Relaxed point defects in Sr3Al3TaSi2O14 (P321)

Each is one defect in a periodic cell, named by the atoms that it adds and removes. Nearby atoms may have rearranged, and its site needn't be the most stable one. Unless it was free, the lattice is the bulk crystal's, which may come from another functional.

Al in place of one O atom (Al10O41Si6Sr9Ta3, charge -2, atomic moments summing to 0.5 μB), loosely relaxed in r2SCAN:
69
Lattice="8.2345 0 -5.0062 -4.1173 7.1313 -5.0062 4.1173 7.1313 5.0062" pbc="T T T"
Al 5.156 5.245 -7.553
Al 2.071 7.249 -7.457
Al 5.589 8.151 -7.22
Al 3.591 9.442 -6.888
O 4.732 3.763 -6.688
O 5.627 6.524 -6.423
O 2.739 6.216 -6.172
Ta 3.909 7.58 -5.236
Sr 6.313 11.113 -5.067
Sr 6.495 3.028 -4.957
Sr 2.373 4.203 -4.955
Sr -0.556 7.059 -5.04
Sr 7.646 7.142 -4.98
Sr 2.018 10.443 -4.734
O 6.731 0.733 -4.062
O 4.066 2.568 -4.007
O -0.087 9.367 -3.963
O -2.654 7.795 -3.925
O 5.509 7.987 -3.947
O 2.612 8.194 -3.875
O 8.314 9.511 -3.941
O 8.142 12.614 -3.858
O 3.715 5.902 -3.514
O 0.462 3.301 -3.37
O 6.631 5.175 -3.363
O 9.14 5.956 -3.371
O -1.521 4.922 -3.339
O 0.936 5.867 -3.307
O 5.181 13.052 -3.261
O 8.614 3.412 -3.195
O 4.67 10.521 -3.227
O 2.714 12.274 -3.234
Si -0.03 4.709 -2.68
Al 2.265 6.923 -2.65
Si 8.099 4.885 -2.64
Al 5.184 8.968 -2.55
Si 4.195 11.946 -2.599
Al 0.994 1.837 -2.531
Al 5.062 5.389 -2.508
Al 10.208 7.083 -2.493
Al 1.099 12.412 -2.481
Si 4.024 2.453 -2.404
Si 0.18 9.32 -2.382
Si 8.252 9.5 -2.342
O 4.699 1.045 -1.932
O 0.804 10.758 -1.861
O 2.504 2.347 -1.776
O 1.097 8.13 -1.761
O 4.593 3.832 -1.718
O 9.151 8.279 -1.695
O 6.74 9.337 -1.736
O -1.266 9.102 -1.644
O 11.112 6.132 -1.327
O -0.093 1.556 -1.194
O 4.079 8.615 -1.22
O 1.443 13.48 -1.171
O -0.047 4.674 -1.079
O 8.246 5.097 -1.062
O 2.747 6.188 -1.061
O 5.569 6.363 -1.128
O 4.138 11.879 -1
Ta 4.121 7.046 0.007
Sr 2.431 10.091 -0.016
Ta -0.017 14.204 -0.035
Sr 2.249 4.008 0.119
Sr 7.68 7.198 0.161
O 4.146 5.393 1.141
O 5.517 7.819 1.23
O 2.811 7.935 1.232

Al in place of one Sr atom (Al10O42Si6Sr8Ta3, charge +1), loosely relaxed in r2SCAN:
69
Lattice="8.2345 0 -5.0062 -4.1173 7.1313 -5.0062 4.1173 7.1313 5.0062" pbc="T T T"
Al 5.248 8.829 -7.621
Al 5.036 5.297 -7.457
Al 2.037 7.221 -7.414
O 6.732 9.256 -6.759
O 4.75 3.713 -6.727
O 1.042 8.452 -6.665
O 2.908 6.195 -6.273
O 4.072 8.663 -6.296
O 5.583 6.402 -6.213
Sr 6.534 3.039 -4.996
Sr 2.496 4.051 -5.008
Sr 7.655 7.126 -5.021
Ta 4.156 7.176 -5.014
Sr 2.302 10.154 -5.046
Sr 6.457 11.134 -4.983
Al -1.238 6.277 -4.761
O 4.239 2.379 -3.966
O 0.047 9.74 -3.951
O 4.14 5.555 -3.879
O -2.422 7.622 -3.923
O 2.738 7.945 -3.913
O 5.499 8.049 -3.855
O 8.23 9.438 -3.929
O 8.13 12.644 -3.858
O 7.082 0.864 -3.746
O 8.849 3.249 -3.37
O 0.534 3.444 -3.36
O -1.617 4.994 -3.437
O 0.56 6.166 -3.394
O 6.795 4.906 -3.28
O 9.224 5.845 -3.331
O 2.624 12.054 -3.201
O 4.963 13.289 -3.2
O 4.882 10.724 -2.887
Si 8.303 4.649 -2.667
Si -0.095 4.803 -2.708
Al 1.075 1.912 -2.573
Al 1.864 7.182 -2.606
Al 5.228 5.291 -2.532
Si 4.098 12.104 -2.483
Al 1.04 12.409 -2.462
Si 4.167 2.409 -2.355
Al 5.235 9.04 -2.416
Si -0.022 9.575 -2.38
Si 8.289 9.425 -2.332
O 2.622 2.297 -1.844
O 4.678 3.84 -1.708
O 9.222 8.224 -1.711
O 0.945 8.408 -1.733
O 6.82 9.215 -1.629
O 0.475 10.956 -1.618
O 11.132 6.233 -1.255
O 2.708 6.336 -1.291
O 0.031 1.547 -1.193
O 5.517 6.443 -1.243
O 4.052 8.781 -1.157
O 8.323 4.673 -1.064
O -0.092 4.771 -1.125
O 1.557 13.403 -1.037
O 3.929 12.342 -0.861
Ta 4.092 7.13 -0.065
Sr 2.422 4.08 -0.047
Sr 7.601 7.144 0
Ta 12.323 7.108 -0.026
Sr 2.231 10.042 -0.032
O 5.492 7.915 1.133
O 2.735 7.962 1.135
O 4.08 5.601 1.188
Al 2.025 7.053 2.444

Al in place of one Ta atom (Al10O42Si6Sr9Ta2, charge -2), loosely relaxed in r2SCAN:
69
Lattice="8.2345 0 -5.0062 -4.1173 7.1313 -5.0062 4.1173 7.1313 5.0062" pbc="T T T"
Al 4.119 7.131 -10.009
Al 5.167 5.356 -7.581
Al 2.063 7.111 -7.586
Al 5.13 8.926 -7.586
O 0.946 8.279 -6.751
O 6.701 9.306 -6.752
O 4.711 3.807 -6.747
O 2.765 6.283 -6.177
O 5.533 6.383 -6.177
O 4.062 8.728 -6.177
Sr 6.544 2.937 -5.02
Sr 2.365 4.092 -4.984
Sr -0.728 7.128 -5.023
Ta 4.119 7.13 -5.034
Sr 7.634 7.128 -4.984
Sr 2.365 10.177 -4.986
Sr 6.543 11.331 -5.02
O 4.102 2.372 -3.966
O 0.011 9.525 -3.966
O 8.25 9.496 -3.966
O 6.954 0.86 -3.842
O 4.044 5.547 -3.81
O -2.732 7.823 -3.847
O 5.531 7.856 -3.811
O 2.787 7.992 -3.811
O 8.137 12.725 -3.837
O 8.829 3.394 -3.28
O -1.473 4.921 -3.277
O 6.755 4.98 -3.314
O 0.935 5.929 -3.314
O 4.669 10.489 -3.315
O 5.006 13.079 -3.279
O 0.623 3.327 -3.239
O 9.167 6.004 -3.238
O 2.575 12.065 -3.237
Si 0.026 4.731 -2.637
Si 8.246 4.786 -2.636
Si 4.09 11.877 -2.637
Al 5.197 5.291 -2.516
Al 1.988 7.119 -2.518
Al 5.175 8.983 -2.517
Al 1.058 1.751 -2.418
Si 4.143 2.349 -2.366
Al 10.313 7.171 -2.417
Si -0.032 9.502 -2.366
Si 8.249 9.542 -2.365
Al 0.992 12.472 -2.416
O 2.65 2.167 -1.7
O 4.734 3.755 -1.734
O 0.89 8.287 -1.735
O 9.153 8.339 -1.701
O 6.736 9.349 -1.735
O 0.557 10.885 -1.7
O -0.127 1.525 -1.191
O 2.777 6.274 -1.196
O 11.093 6.258 -1.185
O 5.534 6.395 -1.193
O 4.05 8.724 -1.194
O 1.387 13.605 -1.184
O 0.044 4.784 -1.037
O 8.19 4.772 -1.037
O 4.13 11.833 -1.037
Sr 2.363 4.075 0.004
Ta 4.12 7.13 0.011
Sr 7.646 7.133 0.003
Sr 2.353 10.185 0.002
O 4.069 5.532 1.161
O 5.531 7.888 1.158
O 2.758 7.975 1.156

Al in place of one Ta atom (Al10O42Si6Sr9Ta2, charge -1, atomic moments summing to 0.8 μB), loosely relaxed in r2SCAN:
69
Lattice="8.2345 0 -5.0062 -4.1173 7.1313 -5.0062 4.1173 7.1313 5.0062" pbc="T T T"
Al 5.181 5.34 -7.552
Al 2.045 7.102 -7.552
Al 5.132 8.951 -7.554
O 4.712 3.805 -6.736
O 0.947 8.277 -6.741
O 6.7 9.303 -6.745
O 2.783 6.259 -6.187
O 5.538 6.408 -6.189
O 4.034 8.725 -6.188
Sr 6.556 2.972 -5.022
Sr 2.366 4.084 -4.984
Sr -0.706 7.121 -5.02
Ta 4.12 7.131 -5.02
Sr 7.636 7.132 -4.987
Sr 2.362 10.177 -4.986
Sr 6.543 11.298 -5.022
O 4.136 2.359 -3.967
O -0.017 9.505 -3.97
O 8.248 9.513 -3.964
O -2.783 7.839 -3.851
O 8.186 12.741 -3.856
O 6.95 0.821 -3.845
O 4.052 5.543 -3.818
O 5.53 7.866 -3.82
O 2.779 7.987 -3.82
O 0.61 3.334 -3.252
O 8.825 3.389 -3.286
O -1.479 4.934 -3.288
O 6.755 4.975 -3.305
O 0.93 5.934 -3.312
O 4.678 10.493 -3.309
O 5.021 13.077 -3.29
O 9.169 5.997 -3.245
O 2.584 12.075 -3.246
Si 0.019 4.738 -2.64
Si 8.248 4.783 -2.636
Si 4.098 11.881 -2.641
Al 5.195 5.287 -2.512
Al 1.985 7.123 -2.516
Al 5.182 8.984 -2.514
Al 1.065 1.779 -2.446
Si 4.147 2.349 -2.366
Al 10.29 7.17 -2.443
Si -0.034 9.496 -2.369
Si 8.25 9.541 -2.364
Al 1.004 12.448 -2.446
O 2.651 2.16 -1.711
O 4.729 3.754 -1.73
O 0.892 8.291 -1.732
O 9.163 8.344 -1.702
O 6.742 9.343 -1.729
O 0.552 10.884 -1.712
O -0.071 1.525 -1.16
O 2.771 6.282 -1.19
O 11.07 6.296 -1.162
O 5.529 6.388 -1.186
O 4.06 8.725 -1.188
O 1.346 13.567 -1.163
O 0.024 4.775 -1.04
O 8.219 4.768 -1.036
O 4.12 11.863 -1.04
Sr 2.359 4.083 -0.01
Ta 4.117 7.131 0.006
Sr 7.634 7.133 -0.006
Al 12.34 7.132 -0.01
Sr 2.352 10.177 -0.003
O 4.048 5.535 1.172
O 5.534 7.869 1.175
O 2.772 7.991 1.171

Ta in place of one O atom (Al9O41Si6Sr9Ta4, charge +1), loosely relaxed in r2SCAN:
69
Lattice="8.2345 0 -5.0062 -4.1173 7.1313 -5.0062 4.1173 7.1313 5.0062" pbc="T T T"
Al 2.421 6.787 -7.661
Al 5.144 5.346 -7.489
Al 5.537 8.311 -7.265
O 1.152 8.356 -6.878
O 4.614 3.864 -6.685
O 5.551 6.685 -6.402
O 2.758 6.153 -6.064
Sr 6.483 3.103 -5.226
Ta 3.843 7.583 -5.235
Sr -0.393 7.121 -5.075
Sr 7.636 7.167 -4.967
Sr 6.341 11.099 -5.022
Sr 2.388 4.142 -4.901
Sr 2.072 10.429 -4.513
O 4.143 2.418 -4.037
O 5.424 8.092 -4.045
O -0.073 9.38 -3.96
O 8.256 9.653 -3.968
O -2.547 7.814 -3.934
O 2.597 8.139 -3.858
O 6.985 1.037 -3.806
O 7.928 12.924 -3.575
O 8.511 3.322 -3.473
O 6.596 5.159 -3.471
O 3.688 5.839 -3.432
O 5.174 13.044 -3.366
O 0.525 3.342 -3.297
O -1.568 4.908 -3.285
O 0.912 5.895 -3.329
O 4.545 10.528 -3.273
O 2.718 12.404 -3.228
O 9.064 5.93 -3.081
Si 8.023 4.728 -2.776
Si -0.042 4.76 -2.664
Al 1.135 1.873 -2.556
Al 2.244 6.882 -2.603
Al 5.106 8.985 -2.57
Si 4.179 11.975 -2.612
Al 5.094 5.386 -2.515
Al 1.115 12.416 -2.469
Si 4.216 2.383 -2.443
Al 10.185 7.148 -2.431
Si 0.156 9.326 -2.369
Si 8.19 9.593 -2.369
Ta 7.193 2.22 -2.101
O 0.89 10.738 -1.904
O 2.729 2.188 -1.777
O 4.955 3.713 -1.814
O 6.68 9.341 -1.784
O 1.023 8.104 -1.744
O 9.14 8.403 -1.723
O -1.323 9.24 -1.647
O 0.043 1.607 -1.205
O 7.863 4.236 -1.228
O 4.035 8.577 -1.226
O -0.054 4.769 -1.063
O 5.558 6.335 -1.11
O 10.978 6.331 -1.083
O 2.714 6.138 -1.01
O 4.188 11.919 -1.023
O 1.405 13.36 -1.042
Ta 0.097 0.068 -0.055
Ta 4.075 7.033 0.022
Sr 7.592 7.223 0.045
Sr 2.442 10.104 0.004
Sr 2.273 3.941 0.122
O 4.097 5.414 1.221
O 5.514 7.818 1.222
O 2.767 7.912 1.239

Ta in place of one O atom (Al9O41Si6Sr9Ta4, charge +3), loosely relaxed in r2SCAN:
69
Lattice="8.2345 0 -5.0062 -4.1173 7.1313 -5.0062 4.1173 7.1313 5.0062" pbc="T T T"
Al 2.478 6.535 -7.922
Al 5.191 5.306 -7.511
Al 5.537 8.183 -7.271
Ta 3.155 9.287 -7.099
O 4.586 3.88 -6.666
O 6.79 9.194 -6.588
O 5.556 6.618 -6.353
O 2.793 6.433 -6.236
Sr 6.481 3.093 -5.21
Sr -0.374 7.144 -5.179
Sr 2.383 4.182 -5.006
Ta 3.973 7.38 -4.956
Sr 6.471 11.084 -5.034
Sr 7.682 7.153 -4.888
Sr 1.939 10.342 -4.558
O 4.172 2.468 -3.971
O 5.482 8.082 -3.969
O -2.5 7.645 -3.906
O -0.146 9.355 -3.885
O 8.247 9.613 -3.934
O 3.904 5.763 -3.808
O 7.041 0.937 -3.719
O 2.686 8.101 -3.723
O 7.975 12.783 -3.668
O 8.543 3.283 -3.511
O 6.582 5.088 -3.457
O 5.09 13.038 -3.466
O 0.687 3.403 -3.25
O -1.529 4.819 -3.255
O 0.868 5.993 -3.316
O 4.64 10.504 -3.301
O 2.664 12.257 -3.278
O 9.027 5.891 -2.923
Si 8.011 4.661 -2.807
Si 4.145 11.923 -2.677
Si 0.004 4.776 -2.64
Al 1.181 1.873 -2.548
Al 5.069 5.419 -2.531
Al 1.983 7.079 -2.463
Al 5.148 9.011 -2.478
Al 1.065 12.428 -2.534
Si 4.189 2.506 -2.375
Al 10.187 7.143 -2.402
Si 0.014 9.408 -2.296
Si 8.211 9.587 -2.336
O 0.655 10.844 -1.81
O 5.382 1.548 -1.696
O 2.758 2.03 -1.729
O 4.557 3.943 -1.706
O 9.192 8.429 -1.681
O 6.721 9.318 -1.706
O 0.953 8.259 -1.619
O 7.7 3.977 -1.316
O 0.064 1.62 -1.198
O 2.784 6.197 -1.18
O 5.559 6.482 -1.226
O 4.034 8.693 -1.157
O 1.457 13.419 -1.155
O 11.031 6.333 -1.078
O 4.229 11.955 -1.088
O -0.006 4.822 -1.037
Ta 0.18 0.063 -0.126
Sr 2.303 3.979 0.005
Ta 4.079 7.082 -0.008
Sr 7.564 7.324 0.041
Sr 2.387 10.12 -0.002
O 4.097 5.416 1.114
O 2.695 7.848 1.19
O 5.477 7.805 1.225

Ta in place of one O atom (Al9O41Si6Sr9Ta4, charge +5), loosely relaxed in r2SCAN:
69
Lattice="8.2345 0 -5.0062 -4.1173 7.1313 -5.0062 4.1173 7.1313 5.0062" pbc="T T T"
Al 2.294 6.849 -7.719
Al 5.095 5.495 -7.575
Al 5.452 8.592 -7.311
O 1.138 8.354 -6.891
O 4.517 3.999 -6.794
O 6.881 9.241 -6.545
O 5.485 6.831 -6.434
O 3.959 8.818 -6.181
O 2.798 6.331 -6.121
Sr 6.357 3.2 -5.443
Sr 2.294 4.103 -5.049
Sr -0.498 7.1 -5.032
Sr 7.693 7.303 -4.95
Sr 6.444 11.24 -5.012
Ta 4.13 7.045 -4.891
Sr 2.236 10.197 -4.332
O 4.066 2.352 -4.046
O 8.208 9.722 -4.031
O 4.343 5.423 -3.925
O -2.646 7.853 -3.899
O 5.523 7.973 -3.901
O -0.034 9.362 -3.88
O 2.839 7.886 -3.758
O 6.978 1.259 -3.697
O 7.826 13.077 -3.621
O 5.105 13.076 -3.425
O 0.524 3.431 -3.274
O 0.9 5.991 -3.271
O 4.567 10.52 -3.289
O 2.67 12.336 -3.268
O -1.571 5.013 -3.247
O 8.942 5.936 -3.069
O 8.958 3.152 -3.049
Si 8.122 4.591 -2.793
Si 4.145 11.982 -2.651
Si -0.047 4.836 -2.615
Al 1.093 1.96 -2.521
Si 4.096 2.293 -2.468
Al 10.126 7.185 -2.491
Al 5.138 9.008 -2.522
Al 1.078 12.45 -2.518
Al 2.033 7.05 -2.436
Si 8.156 9.683 -2.437
Ta 6.826 2.585 -2.284
Si 0.086 9.427 -2.28
Al 4.642 5.376 -2.193
O 4.979 3.62 -1.858
O 9.158 8.515 -1.824
O 6.692 9.38 -1.765
O 0.764 10.852 -1.826
O 2.679 2.187 -1.711
O 1.063 8.274 -1.627
O 3.078 5.961 -1.455
O 7.597 4.278 -1.255
O -0.047 1.703 -1.215
O 5.595 6.39 -1.165
O 4.008 8.623 -1.215
O 10.905 6.45 -1.094
O 4.183 11.971 -1.06
O 1.355 13.497 -1.136
O -0.027 4.851 -1.002
Ta 0.083 0.14 -0.121
Sr 7.629 7.199 -0.094
Sr 2.417 10.178 0.025
Sr 2.329 3.945 0.141
Ta 4.183 7.143 0.062
O 2.616 7.781 1.029
O 4.074 5.477 1.152
O 5.487 7.91 1.219

Ta in place of one O atom (Al9O41Si6Sr9Ta4, charge +7), loosely relaxed in r2SCAN:
69
Lattice="8.2345 0 -5.0062 -4.1173 7.1313 -5.0062 4.1173 7.1313 5.0062" pbc="T T T"
O 3.819 5.997 -8.614
Al 2.355 6.81 -7.754
Al 5.131 5.387 -7.573
Al 5.624 8.237 -7.205
O 1.201 8.372 -6.881
O 4.451 3.98 -6.79
O 6.88 9.278 -6.625
O 5.609 6.658 -6.393
O 4.065 8.691 -6.416
O 2.824 6.341 -6.134
Sr 6.414 3.224 -5.587
Sr 2.3 4.1 -5.098
Sr -0.442 7.095 -5.039
Sr 6.42 11.197 -5.009
Ta 4.138 7.01 -4.887
Sr 7.8 7.267 -4.897
Sr 2.232 10.219 -4.333
O 5.552 8.004 -4.008
O 8.255 9.685 -4.019
O 4.007 2.418 -3.948
O 4.28 5.399 -3.939
O -2.668 8.116 -3.92
O 0.018 9.307 -3.896
O 6.954 1.265 -3.775
O 2.919 7.92 -3.743
O 7.103 4.081 -3.484
O 5.156 13.059 -3.446
O 0.588 3.405 -3.322
O 1.003 5.973 -3.3
O 4.55 10.504 -3.258
O 2.707 12.395 -3.316
O -1.498 4.963 -3.196
O 8.774 6.03 -2.79
Si 4.162 11.994 -2.669
Si 0.068 4.814 -2.626
Al 5.146 8.975 -2.573
Al 1.146 1.962 -2.522
Al 2.096 7.053 -2.452
Al 1.127 12.475 -2.54
Si 4.104 2.323 -2.377
Si 8.14 9.653 -2.426
Ta 6.848 2.519 -2.33
Si 7.534 5.162 -2.291
Al 10.032 7.189 -2.314
Si 0.135 9.413 -2.302
Al 4.689 5.322 -2.249
O 0.815 10.849 -1.888
O 5.002 3.613 -1.76
O 6.247 6.053 -1.826
O 6.683 9.309 -1.776
O 9.154 8.562 -1.702
O 2.695 2.127 -1.626
O 1.101 8.256 -1.619
O 3.269 6.032 -1.429
O -0.033 1.683 -1.263
O 7.818 4.005 -1.183
O 4.14 8.48 -1.177
O 10.968 6.422 -1.066
O 4.169 11.989 -1.076
O 1.403 13.47 -1.105
O 0.172 4.823 -1.021
Ta 0.125 0.153 -0.143
Sr 2.448 10.274 -0.018
Sr 7.585 7.38 0.064
Ta 3.939 7.166 0.216
Sr 2.226 3.792 0.282
O 4.149 5.43 1.056
O 2.444 7.753 1.122
O 5.387 7.824 1.267

Ta in place of one O atom (Al9O41Si6Sr9Ta4, charge -1), loosely relaxed in r2SCAN:
69
Lattice="8.2345 0 -5.0062 -4.1173 7.1313 -5.0062 4.1173 7.1313 5.0062" pbc="T T T"
Al 2.491 6.729 -7.67
Al 5.165 5.387 -7.489
Al 5.39 8.54 -7.325
O 4.733 3.812 -6.75
O 5.564 6.754 -6.443
O 2.86 6.058 -6.085
Ta 3.854 7.603 -5.315
Sr 6.492 3.127 -5.148
Sr -0.44 7.138 -5.036
Sr 7.611 7.086 -4.953
Sr 6.321 11.152 -5.02
Sr 2.367 4.129 -4.884
Sr 2.21 10.497 -4.599
O 6.844 0.953 -3.96
O 4.084 2.496 -4.048
O -2.591 7.885 -3.952
O 5.45 8.064 -4.025
O -0.01 9.431 -3.989
O 8.284 9.61 -4
O 2.646 8.12 -3.861
O 7.966 12.909 -3.614
O 0.419 3.34 -3.363
O -1.569 5 -3.356
O 6.678 5.062 -3.36
O 3.714 5.769 -3.38
O 9.139 5.696 -3.302
O 0.94 5.876 -3.333
O 5.234 12.963 -3.3
O 8.633 3.146 -3.228
O 4.497 10.501 -3.239
O 2.73 12.411 -3.176
Si -0.073 4.771 -2.707
Al 1.049 1.908 -2.572
Al 2.276 6.874 -2.614
Al 5.119 8.971 -2.578
Si 4.186 11.955 -2.569
Si 8.059 4.574 -2.457
Al 5.144 5.324 -2.486
Al 10.093 6.956 -2.491
Si 4.095 2.4 -2.45
Si 0.148 9.359 -2.389
Si 8.219 9.551 -2.401
Al 1.109 12.423 -2.435
Ta 6.928 2.118 -2.146
O 4.99 1.123 -1.939
O 0.878 10.757 -1.855
O 2.597 2.353 -1.807
O 4.956 3.639 -1.785
O 0.996 8.112 -1.773
O 9.072 8.274 -1.787
O 6.691 9.412 -1.815
O -1.357 9.32 -1.72
O 0.001 1.67 -1.201
O 11.119 6.267 -1.223
O 4.066 8.558 -1.218
O -0.108 4.745 -1.109
O 5.551 6.275 -1.067
O 1.451 13.436 -1.066
O 8.411 5.15 -0.974
O 2.689 6.157 -0.998
O 4.185 11.901 -0.979
Ta 0.069 0.103 -0.082
Ta 4.075 7.011 0.042
Sr 2.418 10.056 0.009
Sr 7.648 7.186 0.099
Sr 2.198 3.998 0.213
O 4.138 5.396 1.212
O 5.493 7.849 1.229
O 2.735 7.849 1.254

Ta in place of one O atom (Al9O41Si6Sr9Ta4, charge -3, atomic moments summing to 1.3 μB), loosely relaxed in r2SCAN:
69
Lattice="8.2345 0 -5.0062 -4.1173 7.1313 -5.0062 4.1173 7.1313 5.0062" pbc="T T T"
Al 5.246 5.293 -7.542
Al 1.962 7.159 -7.476
Al 5.056 8.999 -7.55
O 4.887 3.708 -6.821
O 6.644 9.193 -6.76
O 3.835 8.509 -6.392
O 2.712 6.225 -6.179
O 5.549 6.319 -6.168
Sr 6.57 3.037 -4.995
Sr 2.381 4.147 -5.018
Sr -0.618 7.137 -5.013
Ta 4.178 7.111 -5.009
Sr 2.118 9.973 -5.025
Sr 7.744 6.99 -4.914
Sr 6.72 10.916 -4.937
O 5.55 8.117 -4.058
O 6.787 0.672 -3.95
O 8.395 9.358 -3.985
O -0.15 9.461 -3.996
O 4.135 2.589 -3.943
O 4.13 5.62 -3.77
O -2.748 7.765 -3.778
O 2.823 7.981 -3.798
O 8.211 12.58 -3.838
O 8.634 3.251 -3.474
O 6.744 5.031 -3.549
O -1.434 5.044 -3.35
O 9.26 5.782 -3.423
O 1.003 5.938 -3.358
O 0.598 3.368 -3.312
O 4.871 10.565 -3.096
O 2.559 11.801 -3.064
O 4.753 13.193 -3.07
Si 0.045 4.778 -2.708
Al 1.037 1.877 -2.47
Si 8.138 4.664 -2.516
Al 2.011 7.131 -2.52
Al 5.425 5.383 -2.415
Al 5.246 8.796 -2.419
Si -0.115 9.441 -2.4
Si 8.427 9.412 -2.391
Si 4.073 11.83 -2.415
Si 4.101 2.538 -2.345
Al 9.707 6.41 -1.781
O 0.845 8.262 -1.806
O 6.879 9.337 -1.785
O 5.038 1.31 -1.75
O 2.613 2.257 -1.732
O 4.625 3.925 -1.676
O 9.295 8.248 -1.67
O 0.423 10.845 -1.749
O 5.399 6.967 -1.579
O 0.031 1.596 -1.087
O 0.032 4.769 -1.121
O 2.697 6.348 -1.14
O 4.02 8.936 -1.141
O 1.555 13.441 -1.113
O 4.141 11.893 -0.828
Ta 8.212 5.015 -0.152
Sr 2.323 10.263 -0.054
Sr 7.458 7.643 -0.026
Ta 0.015 14.196 -0.034
Sr 2.287 4.205 0.086
Ta 3.979 7.277 0.052
O 4.24 5.531 0.964
O 2.799 8.189 1.073
O 5.482 7.875 1.272
Al 4.988 5.335 2.555
O 3.256 6.12 3.476

Ta in place of one O atom (Al9O41Si6Sr9Ta4, charge +2, atomic moments summing to 0.7 μB), loosely relaxed in r2SCAN:
69
Lattice="8.2345 0 -5.0062 -4.1173 7.1313 -5.0062 4.1173 7.1313 5.0062" pbc="T T T"
Al 2.49 6.606 -7.806
Al 5.181 5.299 -7.498
Al 5.578 8.208 -7.271
O 4.593 3.867 -6.655
O 6.888 9.161 -6.6
O 5.557 6.627 -6.38
O 2.77 6.25 -6.142
Sr 6.492 3.08 -5.213
Sr -0.347 7.14 -5.157
Ta 3.899 7.547 -5.121
Sr 7.689 7.154 -4.958
Sr 6.453 11.064 -5.042
Sr 2.396 4.179 -4.943
Sr 1.91 10.443 -4.605
O 4.169 2.461 -3.988
O 5.451 8.062 -3.997
O -2.503 7.695 -3.921
O 2.59 8.201 -3.859
O -0.143 9.364 -3.922
O 8.265 9.612 -3.93
O 7.052 0.955 -3.727
O 3.68 5.959 -3.567
O 7.961 12.812 -3.632
O 8.541 3.355 -3.504
O 6.52 5.095 -3.476
O 5.106 13.087 -3.378
O 0.643 3.36 -3.255
O -1.543 4.82 -3.267
O 0.886 5.94 -3.334
O 4.683 10.531 -3.283
O 2.696 12.292 -3.26
O 8.963 5.973 -2.965
Si 7.966 4.724 -2.798
Si -0.007 4.757 -2.654
Al 2.18 6.964 -2.605
Si 4.168 11.936 -2.643
Al 1.166 1.843 -2.544
Al 5.015 5.459 -2.541
Al 5.155 8.993 -2.516
Al 1.094 12.408 -2.51
Si 4.189 2.491 -2.392
Al 10.178 7.15 -2.4
Si 0.11 9.342 -2.34
Si 8.213 9.578 -2.33
Ta 7.29 2.215 -2.107
O 0.757 10.781 -1.849
O 5.387 1.534 -1.733
O 2.755 2.024 -1.743
O 4.549 3.937 -1.74
O 1.038 8.163 -1.721
O 9.203 8.437 -1.661
O 6.722 9.292 -1.716
O 7.724 4.121 -1.28
O 0.058 1.594 -1.189
O 5.555 6.421 -1.172
O 4.038 8.627 -1.204
O -0.028 4.788 -1.051
O 2.729 6.181 -1.081
O 11.012 6.315 -1.084
O 4.196 11.911 -1.051
O 1.442 13.375 -1.105
Ta 0.158 0.042 -0.096
Sr 2.295 3.954 0.02
Ta 4.066 7.048 0.003
Sr 7.564 7.284 0.049
Sr 2.423 10.097 -0.018
O 4.104 5.392 1.152
O 5.487 7.78 1.235
O 2.73 7.871 1.228

Ta in place of one O atom (Al9O41Si6Sr9Ta4, charge +4, atomic moments summing to 0.8 μB), loosely relaxed in r2SCAN:
69
Lattice="8.2345 0 -5.0062 -4.1173 7.1313 -5.0062 4.1173 7.1313 5.0062" pbc="T T T"
Al 2.266 6.868 -7.703
Al 5.1 5.468 -7.571
Al 5.424 8.621 -7.338
O 4.54 3.974 -6.78
O 6.869 9.242 -6.577
O 5.505 6.799 -6.441
O 3.987 8.799 -6.231
O 2.785 6.32 -6.12
Sr 6.386 3.186 -5.405
Sr -0.512 7.122 -5.051
Sr 2.312 4.105 -5.048
Sr 7.673 7.279 -4.964
Sr 6.395 11.229 -5.014
Ta 4.125 7.089 -4.935
Sr 2.279 10.207 -4.441
O 4.04 2.361 -4.043
O 4.318 5.455 -3.956
O 8.207 9.688 -4.018
O -2.653 7.884 -3.918
O 5.529 7.957 -3.886
O -0.016 9.387 -3.893
O 2.834 7.904 -3.772
O 6.932 1.161 -3.716
O 7.841 13.029 -3.621
O 5.102 13.045 -3.395
O 0.528 3.42 -3.291
O -1.57 5 -3.268
O 0.897 5.993 -3.287
O 4.571 10.499 -3.254
O 2.659 12.31 -3.24
O 8.888 3.2 -3.082
O 8.977 5.967 -3.114
Si 8.117 4.681 -2.657
Si -0.047 4.827 -2.64
Si 4.136 11.958 -2.628
Al 1.085 1.948 -2.52
Si 4.086 2.298 -2.462
Al 2.032 7.059 -2.458
Al 10.144 7.189 -2.493
Al 5.152 8.991 -2.508
Al 1.067 12.438 -2.498
Si 8.17 9.661 -2.422
Ta 6.824 2.659 -2.349
Si 0.085 9.436 -2.293
Al 4.649 5.393 -2.233
O 5.211 1.213 -1.894
O 4.948 3.65 -1.884
O 9.177 8.506 -1.802
O 6.705 9.363 -1.751
O 0.73 10.856 -1.789
O 2.66 2.203 -1.707
O 1.053 8.272 -1.637
O 3.08 5.98 -1.468
O -0.071 1.677 -1.234
O 5.601 6.381 -1.167
O 4.019 8.621 -1.203
O 7.873 4.407 -1.063
O 10.899 6.42 -1.102
O 1.336 13.495 -1.122
O -0.023 4.84 -1.028
O 4.168 11.958 -1.036
Ta 0.042 0.129 -0.091
Sr 7.657 7.156 -0.068
Sr 2.409 10.167 0.02
Ta 4.195 7.134 0.063
Sr 2.29 3.965 0.154
O 2.645 7.802 1.038
O 4.068 5.48 1.163
O 5.502 7.897 1.221
